Relaxed structures from a DFT study of an adlayer of RhCp on Rh(111)

They can include metastable forms and reference structures, such as a clean host or a free molecule. Learned potentials proposed many of the starting structures, and made any amorphous part.

A slab (C20H20Rh104), relaxed in rev-vdW-DF2 with the first 50 atoms held:
144
Lattice="13.4753 0 0 -6.7377 11.67 0 0 0 25" pbc="T T F"
Rh 0 1.556 6
Rh 2.695 1.556 6
Rh 5.39 1.556 6
Rh 8.085 1.556 6
Rh 10.78 1.556 6
Rh -1.347 3.89 6
Rh 1.348 3.89 6
Rh 4.043 3.89 6
Rh 6.738 3.89 6
Rh 9.433 3.89 6
Rh -2.695 6.224 6
Rh 0 6.224 6
Rh 2.695 6.224 6
Rh 5.39 6.224 6
Rh 8.085 6.224 6
Rh -4.043 8.558 6
Rh -1.347 8.558 6
Rh 1.348 8.558 6
Rh 4.043 8.558 6
Rh 6.738 8.558 6
Rh -5.39 10.892 6
Rh -2.695 10.892 6
Rh 0 10.892 6
Rh 2.695 10.892 6
Rh 5.39 10.892 6
Rh 1.348 0.778 8.2
Rh 4.043 0.778 8.2
Rh 6.738 0.778 8.2
Rh 9.433 0.778 8.2
Rh 12.128 0.778 8.2
Rh 0 3.112 8.2
Rh 2.695 3.112 8.2
Rh 5.39 3.112 8.2
Rh 8.085 3.112 8.2
Rh 10.78 3.112 8.2
Rh -1.347 5.446 8.2
Rh 1.348 5.446 8.2
Rh 4.043 5.446 8.2
Rh 6.738 5.446 8.2
Rh 9.433 5.446 8.2
Rh -2.695 7.78 8.2
Rh 0 7.78 8.2
Rh 2.695 7.78 8.2
Rh 5.39 7.78 8.2
Rh 8.085 7.78 8.2
Rh -4.043 10.114 8.2
Rh -1.347 10.114 8.2
Rh 1.348 10.114 8.2
Rh 4.043 10.114 8.2
Rh 6.738 10.114 8.2
Rh 0.001 -0.001 10.362
Rh 2.693 0 10.368
Rh -1.347 2.334 10.364
Rh 1.348 2.336 10.366
Rh 4.035 2.329 10.353
Rh 6.738 2.332 10.352
Rh 9.441 2.329 10.354
Rh -2.691 4.677 10.37
Rh -0.002 4.68 10.374
Rh 2.69 4.676 10.37
Rh 5.388 4.67 10.352
Rh 8.087 4.669 10.352
Rh -4.033 7.003 10.371
Rh -1.341 7.011 10.377
Rh 1.335 7.003 10.376
Rh 4.033 7.002 10.368
Rh 6.739 7.011 10.353
Rh -5.389 9.338 10.37
Rh -2.685 9.331 10.374
Rh 0.006 9.326 10.378
Rh 2.685 9.33 10.375
Rh 5.391 9.335 10.364
Rh -1.344 11.661 10.37
Rh 1.342 11.662 10.371
Rh 4.042 11.668 10.366
Rh 2.707 1.564 12.543
Rh 5.392 1.57 12.517
Rh 8.087 1.57 12.518
Rh 10.77 1.56 12.54
Rh -1.349 3.874 12.538
Rh 1.347 3.882 12.536
Rh 4.056 3.884 12.516
Rh 6.74 3.889 12.526
Rh 9.422 3.881 12.518
Rh -2.693 6.224 12.544
Rh 2.697 6.225 12.538
Rh 5.403 6.216 12.516
Rh 8.075 6.215 12.517
Rh 6.74 8.545 12.543
Rh -4.05 8.564 12.535
Rh 4.056 8.563 12.537
Rh -2.706 10.9 12.535
Rh -0.001 10.891 12.546
Rh 2.707 10.896 12.537
Rh 0.002 1.615 12.553
Rh -0.02 6.204 12.646
Rh 1.376 8.548 12.645
Rh -1.35 8.586 12.648
Rh -5.344 10.868 12.562
Rh 5.341 10.86 12.553
Rh 13.459 0.014 14.515
H 6.236 0.701 14.814
H 9.76 5.038 14.805
H 4.247 5.934 14.812
Rh 1.319 6.911 14.79
Rh -1.401 7.073 14.793
Rh 0.1 9.349 14.794
H 2.324 4.075 15.181
H -4.353 7.635 15.197
H 2.066 11.622 15.205
C -3.154 5.745 15.417
C 3.35 6.059 15.42
C -0.17 11.529 15.423
C 2.348 5.06 15.648
C -3.514 7.113 15.658
C 1.194 11.155 15.663
H -1.496 4.48 16.228
C -1.999 5.443 16.2
C 3.025 7.204 16.208
H 3.609 8.121 16.247
H -2.095 10.724 16.231
C -1.01 10.678 16.204
C 12.5 0.855 16.327
H 11.694 1.583 16.271
H 0.88 2.134 16.348
H 4.666 10.563 16.277
C 5.61 11.1 16.331
C 0.429 1.145 16.364
H 7.134 9.443 16.388
C 6.914 10.508 16.386
H -4.518 11.46 16.413
C -5.599 11.572 16.4
C 1.419 5.576 16.593
C -2.601 7.647 16.606
C 1.198 10.094 16.609
C -1.657 6.62 16.941
C 1.831 6.905 16.939
C -0.163 9.791 16.943
H 0.569 5.038 16.999
H -2.639 8.649 17.02
H 2.083 9.623 17.024
H -0.859 6.707 17.671
H 1.35 7.548 17.669
H -0.487 9.054 17.671

A slab (C20H20Rh104), relaxed in rev-vdW-DF2 with the first 50 atoms held:
144
Lattice="13.4753 0 0 -6.7377 11.67 0 0 0 25" pbc="T T F"
Rh 0 1.556 6
Rh 2.695 1.556 6
Rh 5.39 1.556 6
Rh 8.085 1.556 6
Rh 10.78 1.556 6
Rh -1.347 3.89 6
Rh 1.348 3.89 6
Rh 4.043 3.89 6
Rh 6.738 3.89 6
Rh 9.433 3.89 6
Rh -2.695 6.224 6
Rh 0 6.224 6
Rh 2.695 6.224 6
Rh 5.39 6.224 6
Rh 8.085 6.224 6
Rh -4.043 8.558 6
Rh -1.347 8.558 6
Rh 1.348 8.558 6
Rh 4.043 8.558 6
Rh 6.738 8.558 6
Rh -5.39 10.892 6
Rh -2.695 10.892 6
Rh 0 10.892 6
Rh 2.695 10.892 6
Rh 5.39 10.892 6
Rh 1.348 0.778 8.2
Rh 4.043 0.778 8.2
Rh 6.738 0.778 8.2
Rh 9.433 0.778 8.2
Rh 12.128 0.778 8.2
Rh 0 3.112 8.2
Rh 2.695 3.112 8.2
Rh 5.39 3.112 8.2
Rh 8.085 3.112 8.2
Rh 10.78 3.112 8.2
Rh -1.347 5.446 8.2
Rh 1.348 5.446 8.2
Rh 4.043 5.446 8.2
Rh 6.738 5.446 8.2
Rh 9.433 5.446 8.2
Rh -2.695 7.78 8.2
Rh 0 7.78 8.2
Rh 2.695 7.78 8.2
Rh 5.39 7.78 8.2
Rh 8.085 7.78 8.2
Rh -4.043 10.114 8.2
Rh -1.347 10.114 8.2
Rh 1.348 10.114 8.2
Rh 4.043 10.114 8.2
Rh 6.738 10.114 8.2
Rh 5.39 0.001 10.348
Rh 0 9.335 10.348
Rh 8.089 0.002 10.35
Rh 10.792 0.002 10.37
Rh 13.464 -0.001 10.364
Rh 1.34 2.34 10.366
Rh 4.043 2.34 10.361
Rh 9.442 2.344 10.367
Rh 12.127 2.333 10.363
Rh 6.739 2.35 10.372
Rh 0.001 4.661 10.364
Rh 2.693 4.665 10.363
Rh 5.393 4.677 10.372
Rh 8.087 4.671 10.37
Rh 10.775 4.661 10.361
Rh -1.354 6.997 10.362
Rh 1.352 7 10.36
Rh 4.047 7 10.365
Rh 6.738 7.002 10.408
Rh 9.421 7.001 10.374
Rh -2.711 9.327 10.371
Rh 2.709 9.331 10.372
Rh 5.396 9.334 10.376
Rh 8.08 9.333 10.368
Rh -4.051 11.669 10.359
Rh 0.059 1.522 12.548
Rh 5.389 1.544 12.519
Rh 8.091 1.544 12.52
Rh 2.706 1.557 12.536
Rh 1.354 3.894 12.541
Rh 4.033 3.886 12.54
Rh 6.736 3.894 12.535
Rh 9.439 3.892 12.54
Rh -1.346 3.958 12.541
Rh -2.689 6.219 12.538
Rh 0.006 6.232 12.539
Rh 2.689 6.215 12.534
Rh 4.044 8.546 12.531
Rh -4.046 8.556 12.54
Rh -1.338 8.565 12.517
Rh 1.334 8.561 12.514
Rh -5.389 10.903 12.537
Rh -2.683 10.902 12.515
Rh -0.001 10.89 12.527
Rh 2.691 10.897 12.523
Rh 5.399 10.892 12.546
Rh 10.738 1.529 12.582
Rh 5.369 6.217 12.645
Rh 8.094 6.207 12.649
Rh 6.747 8.573 12.653
Rh -1.267 2.39 14.516
H 7.461 2.454 14.819
Rh 6.673 5.426 14.791
Rh 8.107 7.738 14.796
Rh 5.387 7.819 14.79
H 2.412 8.635 14.801
H -3.128 9.849 14.791
H 4.846 3.029 15.208
H -2.397 7.29 15.25
H 4.228 10.594 15.187
C 7.071 3.268 15.432
C 3.31 8.557 15.415
C -3.67 9.134 15.412
C 5.685 3.553 15.664
C -3.261 7.788 15.688
C 4.255 9.608 15.651
H 0.431 4.277 15.963
H 1.025 1.643 16.186
C -0.277 3.475 16.16
C 7.849 4.174 16.214
H 8.934 4.202 16.245
H -2.24 4.563 16.229
H 3.159 6.478 16.224
C 3.691 7.426 16.196
C -4.845 9.411 16.176
H -5.383 10.356 16.176
C 0.033 2.082 16.276
C -1.698 3.623 16.3
C 12.285 1.372 16.499
C 11.213 2.323 16.505
H 12.182 0.3 16.633
H 10.159 2.09 16.637
C 5.607 4.614 16.606
C -4.165 7.244 16.641
C 5.205 9.136 16.599
C 6.942 5.006 16.946
C 4.863 7.785 16.937
C 8.327 8.241 16.943
H 4.69 5.027 17.012
H 6.03 9.709 17.011
H 9.379 6.255 17.084
H 7.216 5.765 17.672
H 5.374 7.165 17.667
H 7.526 8.139 17.669

A slab (C25H25Rh105), relaxed in rev-vdW-DF2 with the first 50 atoms held:
155
Lattice="13.4753 0 0 -6.7377 11.67 0 0 0 25" pbc="T T F"
Rh 0 1.556 6
Rh 2.695 1.556 6
Rh 5.39 1.556 6
Rh 8.085 1.556 6
Rh 10.78 1.556 6
Rh -1.347 3.89 6
Rh 1.348 3.89 6
Rh 4.043 3.89 6
Rh 6.738 3.89 6
Rh 9.433 3.89 6
Rh -2.695 6.224 6
Rh 0 6.224 6
Rh 2.695 6.224 6
Rh 5.39 6.224 6
Rh 8.085 6.224 6
Rh -4.043 8.558 6
Rh -1.347 8.558 6
Rh 1.348 8.558 6
Rh 4.043 8.558 6
Rh 6.738 8.558 6
Rh -5.39 10.892 6
Rh -2.695 10.892 6
Rh 0 10.892 6
Rh 2.695 10.892 6
Rh 5.39 10.892 6
Rh 1.348 0.778 8.2
Rh 4.043 0.778 8.2
Rh 6.738 0.778 8.2
Rh 9.433 0.778 8.2
Rh 12.128 0.778 8.2
Rh 0 3.112 8.2
Rh 2.695 3.112 8.2
Rh 5.39 3.112 8.2
Rh 8.085 3.112 8.2
Rh 10.78 3.112 8.2
Rh -1.347 5.446 8.2
Rh 1.348 5.446 8.2
Rh 4.043 5.446 8.2
Rh 6.738 5.446 8.2
Rh 9.433 5.446 8.2
Rh -2.695 7.78 8.2
Rh 0 7.78 8.2
Rh 2.695 7.78 8.2
Rh 5.39 7.78 8.2
Rh 8.085 7.78 8.2
Rh -4.043 10.114 8.2
Rh -1.347 10.114 8.2
Rh 1.348 10.114 8.2
Rh 4.043 10.114 8.2
Rh 6.738 10.114 8.2
Rh 1.361 2.327 10.345
Rh 12.121 2.326 10.345
Rh 4.049 2.331 10.375
Rh 6.727 2.333 10.364
Rh 9.43 2.33 10.366
Rh -2.698 4.675 10.359
Rh 0.002 4.678 10.364
Rh 2.707 4.677 10.362
Rh 5.39 4.668 10.363
Rh 8.077 4.676 10.366
Rh -1.347 7.009 10.365
Rh 1.351 7.001 10.36
Rh 4.041 6.999 10.363
Rh 6.738 7.005 10.369
Rh 9.428 7.003 10.364
Rh -5.393 9.341 10.372
Rh -2.693 9.335 10.368
Rh 0 9.334 10.403
Rh 2.685 9.335 10.376
Rh 5.39 9.337 10.368
Rh -4.039 11.662 10.398
Rh -1.341 11.665 10.383
Rh 1.345 11.667 10.372
Rh 4.037 11.66 10.393
Rh 6.738 11.667 10.351
Rh -0.001 1.638 12.502
Rh 2.701 1.571 12.537
Rh 5.403 1.557 12.548
Rh 8.082 1.568 12.54
Rh 10.781 1.578 12.528
Rh -1.358 3.892 12.512
Rh 1.362 3.892 12.513
Rh 6.794 3.859 12.549
Rh 9.437 3.898 12.54
Rh -2.709 6.227 12.539
Rh -0.005 6.223 12.515
Rh 2.703 6.229 12.535
Rh 8.091 6.229 12.543
Rh 5.391 6.282 12.546
Rh -4.056 8.56 12.537
Rh 4.054 8.558 12.54
Rh 6.74 8.558 12.548
Rh -2.689 10.878 12.544
Rh 2.687 10.886 12.546
Rh 4.006 3.87 12.583
Rh -1.368 8.54 12.636
Rh 1.351 8.522 12.628
Rh -5.412 10.898 12.586
Rh 5.389 10.895 12.581
Rh 0.014 10.899 12.656
Rh 5.466 4.712 14.528
Rh -0.058 0.341 14.6
H 10.352 0.297 14.676
H -4.195 10.957 14.722
H 0.795 4.772 14.771
Rh -0.069 7.683 14.776
Rh 1.363 9.965 14.794
Rh -1.293 10.084 14.791
H 4.404 1.2 15.175
H -1.852 5.253 15.158
H 4.291 9.413 15.176
C 3.067 11.29 15.331
C 0.367 5.544 15.413
C -3.312 10.853 15.355
C 4.381 0.214 15.642
C -1.03 5.789 15.633
C 3.452 9.94 15.633
H -0.022 3.023 15.757
H 7.189 6.586 15.957
H 8.159 0.916 16.133
H 2.171 1.493 16.139
C -0.015 1.984 16.068
C 1.936 11.627 16.141
H 7.752 3.947 16.2
C 6.472 5.794 16.163
C 1.114 6.454 16.217
H 4.521 6.904 16.227
H -3.547 8.775 16.156
C -2.994 9.712 16.154
C 1.142 1.171 16.268
C 12.306 1.19 16.341
H 11.278 1.537 16.29
C 6.766 4.398 16.289
C 5.053 5.959 16.304
H 2.197 6.504 16.259
C 5.536 3.704 16.521
C 4.475 4.667 16.522
C -1.143 6.843 16.58
C 2.571 9.452 16.635
C -1.461 11.388 16.628
H 5.422 2.634 16.669
H 3.419 4.448 16.662
C -6.042 11.536 16.669
C 6.012 11.55 16.717
C 0.178 7.261 16.942
C -1.844 10.044 16.942
C 1.632 10.486 16.948
H -5.409 10.687 16.907
H -2.075 7.237 16.973
H 5.379 10.716 17.001
H 6.1 0.271 17.069
H 2.621 8.474 17.102
H 0.426 8.024 17.673
H -1.371 9.407 17.683
H 0.852 10.419 17.701

A slab (C25H25Rh105), relaxed in rev-vdW-DF2 with the first 50 atoms held:
155
Lattice="13.4753 0 0 -6.7377 11.67 0 0 0 25" pbc="T T F"
Rh 0 1.556 6
Rh 2.695 1.556 6
Rh 5.39 1.556 6
Rh 8.085 1.556 6
Rh 10.78 1.556 6
Rh -1.347 3.89 6
Rh 1.348 3.89 6
Rh 4.043 3.89 6
Rh 6.738 3.89 6
Rh 9.433 3.89 6
Rh -2.695 6.224 6
Rh 0 6.224 6
Rh 2.695 6.224 6
Rh 5.39 6.224 6
Rh 8.085 6.224 6
Rh -4.043 8.558 6
Rh -1.347 8.558 6
Rh 1.348 8.558 6
Rh 4.043 8.558 6
Rh 6.738 8.558 6
Rh -5.39 10.892 6
Rh -2.695 10.892 6
Rh 0 10.892 6
Rh 2.695 10.892 6
Rh 5.39 10.892 6
Rh 1.348 0.778 8.2
Rh 4.043 0.778 8.2
Rh 6.738 0.778 8.2
Rh 9.433 0.778 8.2
Rh 12.128 0.778 8.2
Rh 0 3.112 8.2
Rh 2.695 3.112 8.2
Rh 5.39 3.112 8.2
Rh 8.085 3.112 8.2
Rh 10.78 3.112 8.2
Rh -1.347 5.446 8.2
Rh 1.348 5.446 8.2
Rh 4.043 5.446 8.2
Rh 6.738 5.446 8.2
Rh 9.433 5.446 8.2
Rh -2.695 7.78 8.2
Rh 0 7.78 8.2
Rh 2.695 7.78 8.2
Rh 5.39 7.78 8.2
Rh 8.085 7.78 8.2
Rh -4.043 10.114 8.2
Rh -1.347 10.114 8.2
Rh 1.348 10.114 8.2
Rh 4.043 10.114 8.2
Rh 6.738 10.114 8.2
Rh 1.361 2.327 10.345
Rh 12.121 2.326 10.345
Rh 4.049 2.331 10.375
Rh 6.726 2.333 10.364
Rh 9.43 2.329 10.366
Rh -2.698 4.675 10.359
Rh 0.001 4.678 10.364
Rh 2.707 4.677 10.362
Rh 5.39 4.668 10.362
Rh 8.077 4.676 10.366
Rh -1.347 7.009 10.365
Rh 1.351 7.001 10.36
Rh 4.041 6.999 10.363
Rh 6.738 7.005 10.369
Rh 9.427 7.004 10.365
Rh -5.393 9.341 10.372
Rh -2.693 9.335 10.368
Rh 0 9.334 10.403
Rh 2.685 9.335 10.376
Rh 5.39 9.337 10.368
Rh -4.039 11.662 10.398
Rh -1.341 11.665 10.383
Rh 1.345 11.667 10.372
Rh 4.037 11.66 10.393
Rh 6.737 11.668 10.351
Rh -0.001 1.638 12.502
Rh 2.701 1.572 12.537
Rh 5.403 1.557 12.548
Rh 8.082 1.568 12.54
Rh 10.781 1.578 12.528
Rh -1.358 3.891 12.512
Rh 1.362 3.892 12.513
Rh 6.794 3.859 12.549
Rh 9.437 3.898 12.54
Rh -2.709 6.227 12.539
Rh -0.005 6.223 12.514
Rh 2.703 6.229 12.535
Rh 8.091 6.229 12.543
Rh 5.391 6.283 12.544
Rh -4.056 8.56 12.537
Rh 4.054 8.559 12.54
Rh 6.74 8.559 12.548
Rh -2.689 10.879 12.544
Rh 2.686 10.886 12.546
Rh 4.007 3.871 12.583
Rh -1.369 8.54 12.636
Rh 1.35 8.521 12.628
Rh -5.412 10.898 12.586
Rh 5.389 10.895 12.581
Rh 0.014 10.899 12.656
Rh 5.47 4.717 14.527
Rh -0.055 0.34 14.6
H 10.357 0.287 14.681
H -4.188 10.976 14.719
H 0.759 4.761 14.765
Rh -0.075 7.681 14.776
Rh 1.363 9.96 14.794
Rh -1.292 10.085 14.792
H 4.42 1.208 15.184
H -1.882 5.268 15.153
H 4.29 9.4 15.174
C 3.07 11.279 15.334
C 0.339 5.536 15.409
C -3.307 10.865 15.353
C 4.391 0.221 15.647
C -1.055 5.795 15.629
C 3.452 9.927 15.631
H -0.018 3.02 15.766
H 7.093 6.676 15.96
H 8.165 0.907 16.14
H 2.173 1.486 16.148
C -0.013 1.98 16.073
H -3.557 8.786 16.146
C -2.998 9.72 16.149
C 1.94 11.617 16.145
H 7.797 4.069 16.191
C 6.42 5.845 16.164
C 1.095 6.436 16.216
H 4.413 6.849 16.237
C 1.143 1.165 16.274
C 12.306 1.186 16.342
H 11.279 1.534 16.289
C 6.789 4.467 16.284
C 4.994 5.933 16.309
H 2.179 6.47 16.262
C 5.598 3.706 16.514
C 4.486 4.611 16.52
C -1.157 6.848 16.578
C 2.57 9.438 16.632
C -1.456 11.385 16.633
H 5.543 2.63 16.653
H 3.443 4.337 16.66
C -6.044 11.529 16.67
C 6.011 11.544 16.714
C 0.168 7.251 16.942
C -1.849 10.042 16.941
C 1.633 10.474 16.95
H -5.412 10.679 16.906
H -2.085 7.251 16.972
H 5.376 10.71 16.994
H 6.106 0.261 17.08
H 2.616 8.458 17.096
H 0.424 8.009 17.676
H -1.38 9.4 17.681
H 0.853 10.406 17.702

A slab (C25H25Rh105), relaxed in rev-vdW-DF2 with the first 50 atoms held:
155
Lattice="13.4753 0 0 -6.7377 11.67 0 0 0 25" pbc="T T F"
Rh 0 1.556 6
Rh 2.695 1.556 6
Rh 5.39 1.556 6
Rh 8.085 1.556 6
Rh 10.78 1.556 6
Rh -1.347 3.89 6
Rh 1.348 3.89 6
Rh 4.043 3.89 6
Rh 6.738 3.89 6
Rh 9.433 3.89 6
Rh -2.695 6.224 6
Rh 0 6.224 6
Rh 2.695 6.224 6
Rh 5.39 6.224 6
Rh 8.085 6.224 6
Rh -4.043 8.558 6
Rh -1.347 8.558 6
Rh 1.348 8.558 6
Rh 4.043 8.558 6
Rh 6.738 8.558 6
Rh -5.39 10.892 6
Rh -2.695 10.892 6
Rh 0 10.892 6
Rh 2.695 10.892 6
Rh 5.39 10.892 6
Rh 1.348 0.778 8.2
Rh 4.043 0.778 8.2
Rh 6.738 0.778 8.2
Rh 9.433 0.778 8.2
Rh 12.128 0.778 8.2
Rh 0 3.112 8.2
Rh 2.695 3.112 8.2
Rh 5.39 3.112 8.2
Rh 8.085 3.112 8.2
Rh 10.78 3.112 8.2
Rh -1.347 5.446 8.2
Rh 1.348 5.446 8.2
Rh 4.043 5.446 8.2
Rh 6.738 5.446 8.2
Rh 9.433 5.446 8.2
Rh -2.695 7.78 8.2
Rh 0 7.78 8.2
Rh 2.695 7.78 8.2
Rh 5.39 7.78 8.2
Rh 8.085 7.78 8.2
Rh -4.043 10.114 8.2
Rh -1.347 10.114 8.2
Rh 1.348 10.114 8.2
Rh 4.043 10.114 8.2
Rh 6.738 10.114 8.2
Rh 8.1 4.676 10.329
Rh -0.001 0 10.361
Rh 2.697 0.005 10.372
Rh -1.348 2.334 10.363
Rh 1.353 2.333 10.373
Rh 4.042 2.332 10.38
Rh 6.732 2.333 10.36
Rh 9.436 2.325 10.356
Rh -2.691 4.673 10.364
Rh 0.006 4.677 10.377
Rh 2.692 4.676 10.372
Rh 5.385 4.663 10.365
Rh -4.036 7.003 10.361
Rh -1.336 7 10.368
Rh 1.341 7.009 10.38
Rh 4.032 6.997 10.378
Rh 6.731 7.008 10.355
Rh -2.687 9.336 10.372
Rh -0.006 9.328 10.379
Rh 2.682 9.331 10.376
Rh 5.385 9.337 10.369
Rh 8.08 9.335 10.362
Rh -1.342 11.66 10.368
Rh 1.339 11.665 10.376
Rh 4.042 11.668 10.365
Rh 8.091 1.567 12.533
Rh 10.77 1.563 12.54
Rh -1.346 3.871 12.537
Rh 1.356 3.876 12.536
Rh 6.758 3.908 12.523
Rh 9.418 3.881 12.505
Rh -2.709 6.215 12.521
Rh 2.686 6.223 12.548
Rh 5.395 6.229 12.533
Rh 8.07 6.216 12.504
Rh 6.735 8.548 12.544
Rh -4.061 8.565 12.528
Rh 4.044 8.565 12.54
Rh -5.339 10.855 12.543
Rh -2.697 10.903 12.533
Rh -0.001 10.886 12.547
Rh 2.709 10.898 12.539
Rh -0.004 1.613 12.557
Rh 2.695 1.553 12.563
Rh 5.386 1.583 12.59
Rh 4.075 3.867 12.598
Rh -0.005 6.199 12.636
Rh -1.393 8.53 12.624
Rh 5.347 10.869 12.568
Rh 1.342 8.583 12.651
Rh 0.068 0.003 14.516
H 7.175 0.564 14.694
Rh 5.691 3.208 14.65
H 3.565 5.051 14.717
H 9.13 6.066 14.762
Rh -1.41 6.877 14.775
Rh 1.289 7.057 14.79
Rh -0.173 9.279 14.788
H -2.123 11.542 15.136
H 10.942 4.087 15.151
H 4.207 7.64 15.215
C 3.004 5.742 15.348
C 0.111 11.417 15.337
C -3.464 6.12 15.404
C -2.515 5.067 15.628
C -1.257 11.074 15.608
C 3.376 7.093 15.662
H 7.986 4.567 15.845
C 7.074 4.058 16.139
H 1.344 4.442 16.112
C 1.856 5.403 16.132
H 5.564 5.714 16.186
C -3.093 7.238 16.206
H -3.634 8.181 16.249
C 0.951 10.602 16.162
H 2.038 10.636 16.176
H -4.462 10.786 16.217
C 0.948 0.927 16.321
H 1.659 1.748 16.257
C 5.792 4.66 16.317
C -5.463 11.202 16.299
C -0.481 1.043 16.396
H 7.76 1.939 16.372
H -1.05 1.97 16.406
C 6.949 2.661 16.41
H 6.703 9.37 16.351
C 6.792 10.454 16.368
H 4.65 11.143 16.448
C 5.707 11.392 16.419
C -1.566 5.532 16.578
C 2.475 7.579 16.646
C -1.262 10.057 16.6
C 4.871 3.625 16.7
C 5.586 2.397 16.762
H 3.817 3.759 16.921
C 1.528 6.544 16.933
C -1.915 6.876 16.935
C 0.098 9.759 16.941
H 5.171 1.433 17.04
H -0.739 4.952 16.978
H -2.144 9.606 17.042
H 2.517 8.561 17.106
H 0.73 6.603 17.668
H -1.404 7.491 17.669
H 0.416 9.044 17.694

A slab (C25H25Rh105), relaxed in rev-vdW-DF2 with the first 50 atoms held:
155
Lattice="13.4753 0 0 -6.7377 11.67 0 0 0 25" pbc="T T F"
Rh 0 1.556 6
Rh 2.695 1.556 6
Rh 5.39 1.556 6
Rh 8.085 1.556 6
Rh 10.78 1.556 6
Rh -1.347 3.89 6
Rh 1.348 3.89 6
Rh 4.043 3.89 6
Rh 6.738 3.89 6
Rh 9.433 3.89 6
Rh -2.695 6.224 6
Rh 0 6.224 6
Rh 2.695 6.224 6
Rh 5.39 6.224 6
Rh 8.085 6.224 6
Rh -4.043 8.558 6
Rh -1.347 8.558 6
Rh 1.348 8.558 6
Rh 4.043 8.558 6
Rh 6.738 8.558 6
Rh -5.39 10.892 6
Rh -2.695 10.892 6
Rh 0 10.892 6
Rh 2.695 10.892 6
Rh 5.39 10.892 6
Rh 1.348 0.778 8.2
Rh 4.043 0.778 8.2
Rh 6.738 0.778 8.2
Rh 9.433 0.778 8.2
Rh 12.128 0.778 8.2
Rh 0 3.112 8.2
Rh 2.695 3.112 8.2
Rh 5.39 3.112 8.2
Rh 8.085 3.112 8.2
Rh 10.78 3.112 8.2
Rh -1.347 5.446 8.2
Rh 1.348 5.446 8.2
Rh 4.043 5.446 8.2
Rh 6.738 5.446 8.2
Rh 9.433 5.446 8.2
Rh -2.695 7.78 8.2
Rh 0 7.78 8.2
Rh 2.695 7.78 8.2
Rh 5.39 7.78 8.2
Rh 8.085 7.78 8.2
Rh -4.043 10.114 8.2
Rh -1.347 10.114 8.2
Rh 1.348 10.114 8.2
Rh 4.043 10.114 8.2
Rh 6.738 10.114 8.2
Rh 8.099 4.679 10.328
Rh -0.001 -0.001 10.361
Rh 2.695 0.006 10.372
Rh 1.352 2.335 10.372
Rh 4.042 2.333 10.38
Rh 6.732 2.333 10.363
Rh 9.435 2.325 10.355
Rh 12.125 2.332 10.36
Rh -2.692 4.674 10.362
Rh 0.003 4.676 10.374
Rh 2.69 4.679 10.367
Rh 5.385 4.664 10.362
Rh -4.036 7.004 10.363
Rh -1.342 7.011 10.368
Rh 1.336 7 10.379
Rh 4.035 6.998 10.376
Rh 6.732 7.009 10.355
Rh -2.685 9.338 10.374
Rh 0.004 9.329 10.381
Rh 2.683 9.329 10.376
Rh 5.388 9.337 10.368
Rh 8.083 9.336 10.365
Rh -1.343 11.663 10.372
Rh 1.338 11.663 10.378
Rh 4.042 11.665 10.367
Rh -0.006 1.619 12.547
Rh 8.092 1.557 12.532
Rh 10.769 1.558 12.54
Rh -1.351 3.866 12.533
Rh 1.356 3.883 12.534
Rh 6.764 3.898 12.523
Rh 9.417 3.878 12.505
Rh -2.709 6.216 12.521
Rh 2.693 6.227 12.543
Rh 5.403 6.223 12.534
Rh 8.073 6.216 12.505
Rh 6.738 8.545 12.544
Rh -4.054 8.565 12.531
Rh 4.052 8.566 12.54
Rh -5.34 10.857 12.548
Rh -2.702 10.907 12.535
Rh 2.708 10.891 12.539
Rh 2.693 1.554 12.563
Rh 5.389 1.598 12.595
Rh 4.061 3.872 12.593
Rh -0.047 6.196 12.623
Rh 1.365 8.541 12.65
Rh -1.369 8.567 12.636
Rh -0.005 10.883 12.553
Rh 5.352 10.867 12.571
Rh 0.069 0.039 14.515
H 6.176 0.566 14.716
Rh 5.624 3.322 14.651
H 4.069 5.912 14.694
H 9.799 4.9 14.759
Rh 1.208 6.877 14.786
Rh -1.489 7.017 14.776
Rh 0.023 9.259 14.792
H 2.179 4.053 15.137
H 9.01 7.464 15.153
H 1.999 11.483 15.209
C 3.199 6.045 15.336
C -0.247 11.402 15.347
C -3.183 5.631 15.402
C 2.212 5.037 15.607
C -3.61 6.982 15.629
C 1.108 11.043 15.659
H 7.945 4.635 15.849
C 7.049 4.098 16.141
H -2.205 10.631 16.119
C -1.117 10.585 16.135
H 2.333 0.855 16.191
H 7.732 1.963 16.191
H 0.123 2.415 16.221
H -1.494 4.439 16.248
C -2.031 5.383 16.205
C 2.919 7.181 16.159
H 3.495 8.104 16.171
C 1.307 0.504 16.287
C 0.135 1.33 16.302
C 6.932 2.686 16.32
C 12.462 0.48 16.403
H 11.425 0.807 16.421
C 5.776 4.687 16.41
H 5.554 5.749 16.372
H -5.214 9.932 16.35
C -5.858 10.807 16.366
C 6.187 10.793 16.435
H 5.561 9.905 16.484
C 1.332 5.547 16.598
C -2.728 7.564 16.579
C 1.076 10.022 16.645
C 5.575 2.404 16.701
C 4.866 3.636 16.761
H 5.165 1.423 16.923
C -1.746 6.581 16.935
C 1.76 6.872 16.938
C -0.296 9.727 16.937
H 3.824 3.757 17.037
H 0.497 5.012 17.039
H -2.807 8.569 16.981
H 1.945 9.564 17.105
H -0.957 6.709 17.669
H 1.302 7.508 17.69
H -0.646 9.011 17.674
